Relaxed structures from a DFT study of these cases:
- interstitial F in VSi2 (P6222)
- off-center F on V's site in VSi2 (P6222)
- F on Si's site in VSi2 (P6222)

They can include metastable forms and reference structures, such as a clean host or a free molecule. Learned potentials proposed many of the starting structures, and made any amorphous part.

A periodic cell (FSi161V81), relaxed in r2SCAN:
243
Lattice="13.5865 0 0 -6.7932 11.7662 0 0 0 18.989" pbc="T T T"
V 3.419 1.963 0.994
Si 1.151 3.266 0.964
Si -3.367 11.126 1.048
Si 5.625 0.64 1.069
Si 10.165 0.636 1.054
Si 1.152 0.686 1.071
V -1.126 1.954 1.052
V 7.927 1.96 1.054
Si 5.695 3.289 1.058
Si 10.219 3.279 1.054
Si 3.343 4.511 1.109
Si -1.152 4.551 1.07
Si 7.907 4.56 1.056
V -3.391 5.878 1.054
V 1.124 5.87 1.069
V 5.661 5.88 1.059
Si -1.105 7.2 1.051
Si 3.422 7.195 1.063
Si 7.954 7.202 1.056
Si -3.414 8.478 1.05
Si 1.106 8.48 1.058
Si 5.634 8.48 1.057
V -5.652 9.8 1.059
V -1.126 9.8 1.051
V 3.397 9.804 1.055
Si 1.154 11.129 1.057
Si 5.699 11.13 1.053
Si -0.052 1.164 3.142
V 6.784 0.005 3.168
Si 4.437 1.337 3.156
Si 9.057 1.275 3.164
Si 6.784 2.639 3.164
Si 11.33 2.644 3.16
V 0.03 3.901 3.194
V 9.065 3.917 3.166
V 4.574 3.957 3.177
Si -2.272 5.2 3.168
Si 6.8 5.192 3.167
Si 2.284 5.321 3.171
Si -0.008 6.575 3.168
Si 4.549 6.58 3.166
Si 9.06 6.556 3.164
V -2.262 7.841 3.164
V 6.794 7.836 3.164
V 2.265 7.856 3.167
Si -4.524 9.095 3.161
Si -0.004 9.129 3.166
Si 4.525 9.122 3.166
Si 6.788 10.442 3.163
Si -2.263 10.502 3.157
Si 2.258 10.485 3.165
V -4.541 11.678 3.162
V 4.521 11.744 3.161
F 1.795 2.825 3.391
V 1.122 2.01 5.199
Si 7.946 0.642 5.274
Si 12.46 0.646 5.28
Si 3.396 0.669 5.251
V 5.658 1.966 5.275
V 10.188 1.969 5.272
Si -1.167 3.293 5.27
Si 3.434 3.294 5.343
Si 7.906 3.282 5.274
Si 1.141 4.622 5.31
Si 5.715 4.573 5.289
Si 10.214 4.565 5.278
V -1.138 5.891 5.27
V 3.419 5.876 5.269
V 7.934 5.884 5.278
Si -3.422 7.208 5.273
Si 1.098 7.223 5.277
Si 5.643 7.212 5.284
Si -1.113 8.493 5.273
Si 3.426 8.482 5.279
Si 7.949 8.482 5.276
V -3.409 9.813 5.262
V 1.124 9.811 5.279
V 5.654 9.808 5.28
Si -5.698 11.128 5.27
Si -1.172 11.14 5.27
Si 3.364 11.13 5.276
Si 5.637 0.646 7.386
Si 10.166 0.645 7.384
Si 1.114 0.653 7.371
V -1.124 1.971 7.379
V 3.405 1.963 7.404
V 7.929 1.966 7.386
Si 1.16 3.276 7.375
Si 5.689 3.286 7.39
Si 10.219 3.286 7.384
Si -1.154 4.565 7.381
Si 3.378 4.576 7.398
Si 7.904 4.566 7.386
V -3.396 5.89 7.385
V 1.136 5.893 7.392
V 5.667 5.891 7.395
Si -1.106 7.213 7.384
Si 3.425 7.211 7.389
Si 7.953 7.21 7.387
Si -3.421 8.49 7.38
Si 1.108 8.49 7.389
Si 5.637 8.488 7.389
V -5.659 9.816 7.379
V -1.129 9.812 7.382
V 3.397 9.808 7.385
Si -3.368 11.138 7.37
Si 1.158 11.133 7.385
Si 5.689 11.133 7.384
V 2.264 0.004 9.488
V 6.794 0.002 9.495
V 11.324 0.003 9.493
Si 0.001 1.28 9.491
Si 4.533 1.276 9.501
Si 9.059 1.279 9.495
Si 6.797 2.646 9.497
Si 11.325 2.646 9.493
Si 2.264 2.65 9.496
V 0.002 3.926 9.491
V 4.532 3.922 9.495
V 9.061 3.922 9.495
Si -2.263 5.202 9.493
Si 2.263 5.203 9.502
Si 6.797 5.2 9.498
Si -0.002 6.572 9.497
Si 4.53 6.571 9.5
Si 9.06 6.569 9.495
V -2.265 7.848 9.493
V 2.265 7.847 9.497
V 6.794 7.846 9.495
Si -4.529 9.125 9.491
Si -0.001 9.126 9.495
Si 4.529 9.125 9.496
Si -2.267 10.491 9.491
Si 2.265 10.491 9.495
Si 6.795 10.492 9.492
Si 3.421 0.638 11.602
Si 7.952 0.639 11.605
Si 12.482 0.639 11.601
V 1.133 1.962 11.602
V 5.662 1.962 11.606
V 10.191 1.962 11.603
Si -1.157 3.285 11.601
Si 3.372 3.284 11.604
Si 7.901 3.284 11.605
Si 1.157 4.562 11.604
Si 5.688 4.562 11.606
Si 10.217 4.562 11.604
V -1.132 5.884 11.604
V 3.397 5.885 11.606
V 7.927 5.884 11.605
Si -3.421 7.207 11.604
Si 1.107 7.206 11.606
Si 5.637 7.206 11.607
Si -1.106 8.484 11.604
Si 3.424 8.484 11.606
Si 7.953 8.484 11.604
V -3.396 9.805 11.603
V 1.133 9.806 11.605
V 5.663 9.806 11.604
Si -5.685 11.127 11.6
Si -1.158 11.127 11.603
Si 3.372 11.128 11.604
Si 1.108 0.638 13.709
Si 5.635 0.637 13.713
Si 10.163 0.639 13.713
V -1.134 1.962 13.709
V 3.396 1.959 13.71
V 7.925 1.961 13.715
Si 1.157 3.283 13.71
Si 5.688 3.283 13.715
Si 10.214 3.283 13.713
Si -1.16 4.561 13.712
Si 3.371 4.56 13.713
Si 7.899 4.561 13.715
V -3.397 5.883 13.714
V 1.132 5.883 13.713
V 5.661 5.883 13.716
Si -1.106 7.205 13.714
Si 3.423 7.205 13.717
Si 7.951 7.206 13.715
Si -3.423 8.483 13.713
Si 1.107 8.482 13.715
Si 5.634 8.483 13.716
V -5.661 9.805 13.713
V -1.132 9.805 13.713
V 3.397 9.805 13.715
Si -3.369 11.126 13.713
Si 1.159 11.127 13.715
Si 5.687 11.126 13.714
Si -0.008 1.268 15.809
Si 4.528 1.276 15.82
Si 9.055 1.274 15.824
Si 2.267 2.646 15.812
Si 6.791 2.64 15.825
Si 11.319 2.64 15.821
V -0.003 3.917 15.819
V 4.529 3.921 15.824
V 9.055 3.918 15.824
Si -2.266 5.196 15.823
Si 2.266 5.201 15.823
Si 6.791 5.196 15.827
Si -0.001 6.566 15.823
Si 4.526 6.561 15.831
Si 9.056 6.564 15.824
V -2.266 7.841 15.823
V 2.263 7.84 15.827
V 6.791 7.84 15.826
Si -4.531 9.118 15.823
Si -0.001 9.12 15.824
Si 4.526 9.118 15.827
Si -2.264 10.486 15.824
Si 2.263 10.485 15.825
Si 6.793 10.483 15.826
V -4.532 11.763 15.819
V -0.001 11.763 15.824
V 4.525 11.761 15.822
Si 3.413 0.63 17.921
Si 7.95 0.636 17.935
Si 12.479 0.639 17.929
V 1.122 1.95 17.888
V 5.648 1.96 17.941
V 10.187 1.958 17.932
Si -1.16 3.278 17.93
Si 3.367 3.282 17.922
Si 7.897 3.284 17.936
Si 1.144 4.566 17.919
Si 5.681 4.56 17.938
Si 10.216 4.557 17.933
V -1.134 5.878 17.932
V 7.925 5.88 17.935
Si -3.423 7.2 17.932
Si 1.106 7.201 17.938
Si 5.636 7.202 17.937
Si -1.107 8.479 17.932
Si 3.419 8.475 17.94
Si 7.951 8.481 17.934
V -3.397 9.8 17.932
V 1.129 9.801 17.936
V 5.659 9.801 17.937
Si -5.692 11.13 17.943
Si -1.157 11.127 17.937
Si 3.37 11.124 17.935
V 3.389 5.873 17.957

A periodic cell (FSi161V81), relaxed in r2SCAN:
243
Lattice="13.5865 0 0 -6.7932 11.7662 0 0 0 18.989" pbc="T T T"
Si 1.052 3.339 0.923
Si 1.098 0.607 1.061
Si 10.162 0.64 1.059
Si 5.616 0.654 1.075
V -1.131 1.96 1.06
V 3.393 1.979 1.08
V 7.925 1.964 1.055
Si 5.703 3.291 1.06
Si 10.21 3.28 1.058
Si -1.184 4.569 1.062
Si 3.415 4.601 1.059
Si 7.904 4.564 1.057
V -3.397 5.881 1.055
V 1.121 5.866 1.06
V 5.666 5.889 1.057
Si -1.109 7.208 1.051
Si 3.425 7.214 1.053
Si 7.955 7.203 1.057
Si -3.418 8.481 1.053
Si 1.104 8.491 1.057
Si 5.636 8.486 1.058
V -1.129 9.81 1.054
V 3.395 9.809 1.054
V 7.926 9.798 1.064
Si -3.372 11.123 1.061
Si 1.152 11.134 1.058
Si 5.682 11.125 1.059
F 1.874 2.854 2.445
V 6.783 0.003 3.167
Si 0.014 1.242 3.194
Si 4.454 1.329 3.193
Si 9.055 1.277 3.167
Si 6.785 2.64 3.167
Si 11.326 2.636 3.166
V -0.011 3.92 3.183
V 9.063 3.918 3.168
V 4.589 3.964 3.166
Si -2.273 5.197 3.169
Si 6.798 5.192 3.175
Si 2.289 5.311 3.17
Si -0.009 6.574 3.162
Si 4.55 6.587 3.163
Si 9.057 6.556 3.167
V -2.263 7.838 3.165
V 6.794 7.841 3.165
V 2.266 7.852 3.163
Si -4.529 9.095 3.164
Si -0.004 9.125 3.166
Si 4.525 9.128 3.166
Si -2.263 10.493 3.161
Si 2.259 10.489 3.165
Si 6.784 10.47 3.173
V -4.537 11.67 3.167
V 4.529 11.759 3.167
Si 3.343 3.235 5.21
Si 1.181 4.529 5.246
Si 7.945 0.637 5.275
Si 12.463 0.628 5.284
Si 3.371 0.669 5.255
V 1.094 1.955 5.327
V 5.659 1.961 5.281
V 10.184 1.963 5.278
Si -1.164 3.281 5.276
Si 7.902 3.281 5.277
Si 5.688 4.56 5.29
Si 10.213 4.559 5.281
V -1.124 5.874 5.265
V 3.418 5.885 5.266
V 7.932 5.88 5.28
Si -3.422 7.203 5.273
Si 1.105 7.201 5.267
Si 5.643 7.206 5.282
Si -1.109 8.483 5.272
Si 3.425 8.478 5.278
Si 7.947 8.478 5.28
V -3.408 9.805 5.265
V 1.125 9.806 5.276
V 5.649 9.796 5.285
Si -5.704 11.121 5.283
Si -1.175 11.136 5.272
Si 3.364 11.126 5.276
Si 3.379 4.535 7.349
Si 1.112 0.631 7.393
Si 5.635 0.637 7.386
Si 10.163 0.636 7.387
V -1.124 1.958 7.384
V 3.399 1.957 7.391
V 7.928 1.959 7.387
Si 1.16 3.282 7.39
Si 5.688 3.279 7.388
Si 10.218 3.282 7.386
Si -1.154 4.561 7.381
Si 7.901 4.559 7.387
V -3.395 5.882 7.385
V 1.136 5.876 7.369
V 5.661 5.88 7.39
Si -1.107 7.202 7.381
Si 3.42 7.196 7.387
Si 7.952 7.202 7.388
Si -3.421 8.483 7.383
Si 1.107 8.478 7.381
Si 5.634 8.478 7.391
V -1.131 9.803 7.381
V 3.396 9.801 7.386
V 7.924 9.799 7.389
Si -3.369 11.132 7.374
Si 1.156 11.124 7.385
Si 5.683 11.121 7.392
Si 0 1.275 9.497
Si 4.531 1.275 9.497
Si 9.058 1.276 9.496
Si 2.265 2.643 9.495
Si 6.794 2.643 9.496
Si 11.323 2.641 9.496
V 0.001 3.92 9.492
V 4.53 3.921 9.491
V 9.06 3.919 9.496
Si -2.262 5.197 9.493
Si 2.273 5.196 9.48
Si 6.796 5.197 9.497
Si 0.004 6.562 9.489
Si 4.529 6.564 9.495
Si 9.06 6.565 9.496
V -2.262 7.841 9.493
V 2.265 7.841 9.493
V 6.795 7.842 9.497
Si -4.527 9.119 9.495
Si 0.001 9.119 9.492
Si 4.528 9.12 9.497
Si -2.265 10.486 9.492
Si 2.264 10.487 9.495
Si 6.793 10.486 9.498
V -4.527 11.763 9.496
V 0 11.765 9.495
V 4.528 11.764 9.498
Si 3.422 0.638 11.606
Si 7.95 0.639 11.606
Si 12.48 0.637 11.606
V 1.133 1.96 11.603
V 5.661 1.961 11.606
V 10.19 1.961 11.605
Si -1.157 3.283 11.603
Si 3.372 3.282 11.601
Si 7.9 3.283 11.606
Si 1.161 4.562 11.597
Si 5.687 4.56 11.604
Si 10.217 4.561 11.604
V -1.131 5.884 11.602
V 3.396 5.883 11.602
V 7.926 5.883 11.605
Si -3.421 7.206 11.604
Si 1.106 7.206 11.601
Si 5.634 7.205 11.605
Si -1.106 8.484 11.603
Si 3.421 8.483 11.604
Si 7.952 8.483 11.606
V -3.396 9.805 11.606
V 1.131 9.806 11.604
V 5.66 9.805 11.606
Si -5.687 11.127 11.606
Si -1.159 11.127 11.604
Si 3.369 11.127 11.606
Si 1.107 0.64 13.715
Si 5.633 0.64 13.717
Si 10.163 0.639 13.715
V -1.133 1.961 13.712
V 3.397 1.962 13.714
V 7.924 1.962 13.716
Si 1.16 3.284 13.709
Si 5.688 3.284 13.716
Si 10.214 3.284 13.714
Si -1.16 4.562 13.709
Si 3.376 4.559 13.705
Si 7.899 4.561 13.715
V -3.398 5.884 13.713
V 1.131 5.885 13.707
V 5.662 5.884 13.713
Si -1.108 7.207 13.711
Si 3.423 7.206 13.712
Si 7.951 7.206 13.715
Si -3.423 8.484 13.715
Si 1.105 8.483 13.712
Si 5.636 8.483 13.715
V -5.661 9.806 13.715
V -1.134 9.807 13.715
V 3.396 9.805 13.714
Si -3.372 11.128 13.717
Si 1.156 11.128 13.716
Si 5.686 11.129 13.715
V 2.264 0.003 15.827
V 6.792 0.003 15.828
V 11.321 0.002 15.825
Si -0.002 1.28 15.822
Si 4.525 1.282 15.83
Si 9.056 1.279 15.826
Si 6.79 2.645 15.828
Si 11.32 2.644 15.821
Si 2.264 2.65 15.823
V -0.004 3.926 15.808
V 4.527 3.925 15.824
V 9.056 3.921 15.825
Si -2.265 5.2 15.821
Si 2.277 5.209 15.8
Si 6.793 5.2 15.825
Si -0.001 6.57 15.818
Si 4.533 6.572 15.822
Si 9.058 6.568 15.824
V -2.264 7.846 15.823
V 2.265 7.847 15.821
V 6.794 7.846 15.825
Si -4.528 9.124 15.826
Si 0 9.125 15.824
Si 4.529 9.125 15.823
Si -2.264 10.494 15.829
Si 2.264 10.49 15.825
Si 6.793 10.492 15.825
Si 7.949 0.643 17.937
Si 12.482 0.641 17.936
Si 3.412 0.652 17.948
V 1.133 1.966 17.935
V 5.65 1.972 17.945
V 10.193 1.964 17.936
Si -1.154 3.287 17.928
Si 3.356 3.296 17.946
Si 7.899 3.287 17.936
Si 1.161 4.598 17.87
Si 5.683 4.564 17.936
Si 10.216 4.562 17.934
V -1.132 5.886 17.929
V 3.394 5.89 17.93
V 7.927 5.885 17.933
Si -3.421 7.207 17.933
Si 1.104 7.215 17.932
Si 5.638 7.209 17.934
Si -1.109 8.489 17.932
Si 3.422 8.487 17.932
Si 7.952 8.483 17.936
V -3.397 9.811 17.937
V 1.131 9.808 17.936
V 5.659 9.807 17.935
Si -5.688 11.124 17.937
Si -1.16 11.139 17.942
Si 3.37 11.132 17.935

A periodic cell (FSi161V81), relaxed in r2SCAN:
243
Lattice="13.5865 0 0 -6.7932 11.7662 0 0 0 18.989" pbc="T T T"
V -1.142 1.977 1.043
V 3.432 1.965 1.011
V 7.935 1.966 1.048
Si 10.207 3.29 1.045
Si -1.165 4.573 1.037
V 10.183 5.89 1.05
Si 5.644 0.635 1.052
Si 10.16 0.643 1.052
Si 1.109 0.672 1.059
Si 1.166 3.269 1.052
Si 5.71 3.295 1.053
Si 3.364 4.523 1.096
Si 7.907 4.57 1.052
V 1.125 5.889 1.059
V 5.663 5.886 1.057
Si -1.112 7.209 1.051
Si 3.426 7.2 1.06
Si 7.947 7.213 1.055
Si -3.426 8.494 1.055
Si 1.105 8.483 1.055
Si 5.636 8.487 1.057
V -5.662 9.812 1.061
V -1.14 9.807 1.059
V 3.397 9.808 1.054
Si -3.379 11.146 1.06
Si 1.158 11.131 1.054
Si 5.686 11.139 1.056
Si -0.113 1.254 3.148
V 2.256 0.099 3.195
Si 4.556 1.31 3.151
Si 9.054 1.271 3.163
Si 6.804 2.647 3.164
Si 11.297 2.652 3.16
V -0.061 3.932 3.151
V 4.59 3.941 3.17
V 9.057 3.923 3.163
Si -2.269 5.198 3.154
Si 2.263 5.169 3.155
Si 6.801 5.199 3.166
Si -0.005 6.564 3.161
Si 4.534 6.564 3.166
Si 9.059 6.571 3.163
V 2.262 7.825 3.164
V -2.266 7.853 3.161
V 6.795 7.852 3.169
Si -4.528 9.11 3.168
Si 0 9.122 3.164
Si 4.525 9.121 3.164
Si -2.273 10.507 3.169
Si 2.259 10.482 3.164
Si 6.799 10.49 3.161
V -0.002 11.764 3.164
V 4.513 11.751 3.165
F 2.147 2.177 3.483
V 1.129 1.943 5.239
Si 1.158 4.536 5.239
Si 3.489 0.591 5.313
Si 7.952 0.639 5.275
Si 12.463 0.631 5.285
V 5.664 1.969 5.282
V 10.181 1.962 5.278
Si -1.172 3.282 5.268
Si 3.443 3.315 5.341
Si 7.91 3.282 5.28
Si 5.718 4.578 5.287
Si 10.215 4.563 5.274
V -1.131 5.877 5.269
V 3.41 5.879 5.267
V 7.936 5.884 5.278
Si -3.415 7.204 5.274
Si 1.104 7.196 5.268
Si 5.641 7.207 5.277
Si -1.105 8.477 5.274
Si 3.423 8.478 5.274
Si 7.958 8.483 5.279
V -3.386 9.795 5.276
V 1.132 9.801 5.277
V 5.666 9.805 5.27
Si -5.682 11.124 5.279
Si -1.136 11.117 5.275
Si 3.364 11.124 5.277
Si 1.113 0.639 7.378
Si 5.643 0.636 7.391
Si 10.166 0.637 7.386
V -1.129 1.963 7.381
V 3.41 1.956 7.393
V 7.93 1.96 7.389
Si 1.163 3.27 7.372
Si 5.692 3.286 7.391
Si 10.218 3.283 7.385
Si -1.154 4.555 7.377
Si 3.383 4.574 7.397
Si 7.906 4.564 7.388
V -3.395 5.882 7.386
V 1.138 5.869 7.367
V 5.671 5.89 7.395
Si -1.104 7.199 7.383
Si 3.429 7.206 7.383
Si 7.955 7.206 7.388
Si -3.419 8.477 7.385
Si 1.111 8.475 7.381
Si 5.64 8.485 7.385
V -5.658 9.808 7.387
V -1.125 9.8 7.387
V 3.399 9.802 7.385
Si -3.369 11.111 7.398
Si 1.163 11.124 7.387
Si 5.69 11.124 7.389
V 2.267 -0.001 9.494
V 11.325 -0.001 9.494
Si 0.002 1.277 9.493
Si 4.536 1.272 9.501
Si 9.06 1.275 9.496
Si 2.267 2.644 9.492
Si 6.797 2.642 9.498
Si 11.324 2.642 9.493
V 0.004 3.918 9.488
V 4.533 3.919 9.495
V 9.061 3.919 9.496
Si -2.259 5.196 9.492
Si 2.263 5.199 9.496
Si 6.797 5.197 9.498
Si 0.005 6.561 9.489
Si 4.53 6.567 9.498
Si 9.062 6.564 9.496
V -2.26 7.84 9.494
V 2.268 7.84 9.493
V 6.796 7.843 9.496
Si -4.526 9.118 9.496
Si 0.006 9.117 9.494
Si 4.532 9.121 9.496
Si -2.257 10.484 9.5
Si 2.269 10.486 9.495
Si 6.796 10.488 9.496
V 0.004 11.763 9.497
Si 3.423 0.639 11.605
Si 7.953 0.639 11.606
Si 12.482 0.639 11.603
V 1.134 1.961 11.602
V 5.662 1.961 11.607
V 10.191 1.961 11.604
Si -1.157 3.284 11.601
Si 3.372 3.284 11.605
Si 7.901 3.284 11.606
Si 1.158 4.56 11.603
Si 5.687 4.561 11.606
Si 10.218 4.562 11.603
V -1.131 5.883 11.602
V 3.397 5.883 11.605
V 7.927 5.884 11.605
Si -3.421 7.206 11.604
Si 1.107 7.205 11.603
Si 5.636 7.206 11.606
Si -1.104 8.483 11.603
Si 3.423 8.482 11.605
Si 7.953 8.483 11.605
V -3.395 9.805 11.605
V 1.134 9.804 11.604
V 5.662 9.805 11.605
Si -5.685 11.127 11.604
Si -1.156 11.127 11.607
Si 3.372 11.127 11.605
Si 1.105 0.639 13.712
Si 5.633 0.639 13.715
Si 10.162 0.639 13.713
V 3.395 1.961 13.713
V 7.923 1.962 13.714
V 12.452 1.962 13.711
Si 1.155 3.284 13.712
Si 5.685 3.285 13.715
Si 10.213 3.284 13.712
Si -1.16 4.562 13.711
Si 3.368 4.562 13.716
Si 7.897 4.562 13.714
V -3.399 5.885 13.713
V 1.131 5.883 13.713
V 5.659 5.884 13.716
Si -1.108 7.206 13.713
Si 3.422 7.206 13.716
Si 7.949 7.207 13.715
Si -3.425 8.484 13.714
Si 1.106 8.482 13.714
Si 5.633 8.484 13.716
V -5.663 9.806 13.714
V -1.133 9.805 13.714
V 3.396 9.806 13.714
Si -3.372 11.127 13.714
Si 1.157 11.127 13.714
Si 5.686 11.127 13.714
V 2.261 0.001 15.822
V 6.791 0 15.823
V 11.318 0 15.822
Si -0.007 1.276 15.815
Si 4.526 1.279 15.824
Si 9.053 1.277 15.822
Si 2.262 2.648 15.818
Si 6.789 2.643 15.825
Si 11.318 2.645 15.82
V -0.002 3.924 15.823
V 4.527 3.924 15.825
V 9.054 3.922 15.822
Si -2.268 5.201 15.82
Si 2.259 5.202 15.83
Si 6.79 5.201 15.826
Si 0 6.569 15.821
Si 4.525 6.565 15.828
Si 9.055 6.569 15.823
V -2.267 7.846 15.822
V 2.263 7.844 15.826
V 6.79 7.845 15.825
Si -4.531 9.124 15.825
Si -0.002 9.122 15.823
Si 4.526 9.122 15.826
Si -2.266 10.49 15.824
Si 2.261 10.488 15.824
Si 6.792 10.489 15.826
Si 3.408 0.64 17.929
Si 7.947 0.64 17.932
Si 12.472 0.646 17.927
V 1.116 1.964 17.91
V 5.647 1.967 17.943
V 10.181 1.965 17.928
Si -1.165 3.288 17.925
Si 3.363 3.287 17.927
Si 7.896 3.29 17.933
Si 1.145 4.556 17.949
Si 5.68 4.567 17.936
Si 10.211 4.569 17.928
V -1.138 5.89 17.924
V 3.391 5.88 17.949
V 7.923 5.889 17.933
Si -3.427 7.213 17.932
Si 1.103 7.206 17.933
Si 5.634 7.209 17.935
Si -1.11 8.488 17.933
Si 3.418 8.482 17.939
Si 7.948 8.492 17.936
V -3.4 9.812 17.934
V 1.127 9.807 17.933
V 5.657 9.81 17.937
Si -5.693 11.138 17.941
Si -1.162 11.129 17.933
Si 3.366 11.129 17.933
